Relaxed surfaces of ZnHgBe4P4 (P-4m2)

Miller indices refer to the conventional cell with roughly a = 3.7 Å, c = 11.6 Å. A slab's termination, or an adsorbate's site, needn't be the most stable one. Unless it was free, the lattice is the bulk crystal's, which may come from another functional.

A (102) slab (16 Be, 4 Hg, 16 P and 4 Zn atoms), relaxed in r2SCAN with the first 20 atoms held:
40
Lattice="3.6959 0 0 0 13.7953 0 0 0 25.2154" pbc="T T F"
Be 1.848 13.08 10.191
Zn 0 9.835 10.32
Be 1.848 6.59 10.449
P 0 0.386 10.889
P 0 7.557 11.063
P 1.848 11.123 11.137
P 1.848 4.498 11.311
Hg 1.848 1.947 11.88
Be 0 5.434 11.904
Be 0 12.255 11.856
Be 1.848 11.099 13.311
Zn 0 7.854 13.44
Be 1.848 4.609 13.57
P 0 12.201 14.01
P 0 5.576 14.183
P 1.848 9.142 14.258
P 1.848 2.518 14.431
Be 0 3.454 15.025
Be 0 10.275 14.977
Hg 1.848 13.762 15.001
Be 1.848 1.35 7.449
P 0 2.316 7.563
Be 1.848 8.495 7.669
Zn 0 11.702 7.797
P 0 9.459 7.858
P 1.848 13.1 7.947
P 1.848 6.442 8.183
Hg 1.848 3.957 8.643
Be 0 0.502 8.778
Be 0 7.256 8.888
Be 1.848 9.058 16.398
Be 1.848 2.749 16.604
Zn 0 5.83 16.587
P 0 10.184 17.173
P 0 3.56 17.322
P 1.848 7.167 17.52
Hg 1.848 11.917 17.644
P 1.848 0.526 17.73
Be 0 8.161 17.731
Be 0 1.495 17.782

A (103) slab (16 Be, 4 Hg, 16 P and 4 Zn atoms), relaxed in r2SCAN with the first 16 atoms held:
40
Lattice="3.6959 0 0 0 16.0813 0 0 0 25.3507" pbc="T T F"
P 0 3.51 10.537
Be 1.848 9.097 10.753
Be 0 1.264 10.95
P 1.848 6.993 11.301
P 0 10.042 11.652
Be 0 7.965 12.226
Be 1.848 0.132 12.424
Zn 0 3.34 12.927
Hg 1.848 11.381 12.927
P 1.848 13.994 12.863
P 0 0.961 13.214
Be 1.848 6.549 13.43
Be 0 14.797 13.627
P 1.848 4.445 13.978
P 0 7.494 14.329
Be 0 5.417 14.903
P 1.848 2.929 7.416
Be 1.848 5.01 7.434
P 0 6.008 7.711
Zn 0 8.21 8.12
Be 0 3.714 8.337
Be 1.848 11.628 8.305
P 1.848 9.542 8.559
P 0 12.535 8.623
Be 1.848 2.628 9.533
Hg 1.848 14.278 9.48
Be 0 10.584 9.604
Zn 0 5.884 10.143
P 1.848 0.49 10.228
Be 1.848 13.971 15.01
P 1.848 11.435 15.513
Zn 0 0.796 15.613
Hg 1.848 9.017 15.834
Be 0 12.388 15.847
P 0 14.521 15.939
Be 1.848 4.029 16.099
P 1.848 1.893 16.792
P 0 4.917 17.027
Be 0 2.83 17.196
Hg 1.848 6.914 17.55

A (203) slab (28 Be, 7 Hg, 28 P and 7 Zn atoms), relaxed in r2SCAN with the first 28 atoms held:
70
Lattice="3.6959 0 0 0 25.7998 0 0 0 26.6543" pbc="T T F"
P 1.848 25.589 11.063
Hg 1.848 4.465 11.241
P 0 22.04 11.42
Be 0 1 11.639
Be 1.848 13.723 11.555
P 1.848 19.034 12.036
Zn 0 10.517 12.076
P 0 14.901 12.115
Be 0 20.034 12.512
Be 1.848 7.312 12.597
P 1.848 11.895 12.731
Hg 1.848 16.57 12.91
P 0 8.346 13.089
Be 1.848 0.029 13.223
Be 0 13.106 13.308
P 1.848 5.34 13.705
Zn 0 22.623 13.744
P 0 1.207 13.784
Be 0 6.34 14.181
Be 1.848 19.418 14.265
P 1.848 24 14.4
Hg 1.848 2.876 14.579
P 0 20.452 14.757
Be 1.848 12.135 14.892
Be 0 25.212 14.976
Zn 0 8.929 15.413
P 1.848 17.446 15.373
P 0 13.312 15.453
P 1.848 1.523 7.639
Zn 0 25.77 7.637
Be 1.848 22.56 7.904
P 0 23.544 7.943
Be 0 2.263 8.463
Be 1.848 15.451 8.588
P 0 16.426 8.581
P 1.848 20.583 8.661
Zn 0 12.066 9.345
P 1.848 13.478 9.324
Be 0 21.47 9.283
Hg 1.848 18.169 9.499
Be 1.848 8.864 9.629
P 0 9.848 9.683
Be 1.848 1.618 9.918
Be 0 14.766 10.004
Zn 0 24.16 10.322
P 1.848 6.878 10.363
P 0 2.805 10.462
Be 1.848 21.025 10.858
Be 0 7.775 10.957
Be 1.848 5.847 15.835
Be 0 18.415 15.922
P 1.848 10.3 16.053
Hg 1.848 15.054 16.33
P 0 6.746 16.444
Be 1.848 24.172 16.533
Be 0 11.51 16.647
Be 0 4.744 17.147
Zn 0 20.984 17.113
P 1.848 3.772 17.217
P 0 25.386 17.169
Hg 1.848 1.37 17.426
Be 1.848 17.922 17.523
P 1.848 22.428 17.877
Be 0 23.443 17.967
Be 1.848 10.916 18.061
P 0 18.817 18.149
P 0 11.51 18.91
P 1.848 15.846 18.946
Be 0 16.817 18.855
Hg 1.848 13.426 19.068

A (101) slab (12 Be, 3 Hg, 12 P and 3 Zn atoms), relaxed in r2SCAN with the first 13 atoms held:
30
Lattice="3.6959 0 0 0 12.2202 0 0 0 24.7083" pbc="T T F"
Hg 1.848 4.992 10.593
Zn 0 11.102 10.593
P 1.848 0.336 11.054
Be 0 1.615 11.46
Be 1.848 7.998 11.546
P 0 9.09 11.893
P 1.848 6.196 12.913
Be 1.848 0.869 13.162
Be 0 7.252 13.248
P 0 2.112 13.556
Hg 1.848 3.875 14.116
Zn 0 9.985 14.116
P 1.848 11.438 14.577
P 1.848 1.576 7.423
Zn 0 0.038 7.648
Be 0 2.425 8.135
P 0 10.115 8.309
Be 1.848 9.131 8.392
P 1.848 7.264 9.392
Be 1.848 1.992 9.665
Be 0 8.23 9.861
P 0 3.236 10.041
Be 0 0.49 14.994
Be 1.848 6.979 14.961
P 0 7.96 15.433
Be 0 6.066 16.392
Be 1.848 0.112 16.479
P 1.848 5.112 16.597
Hg 1.848 2.745 17.091
P 0 0.824 17.23
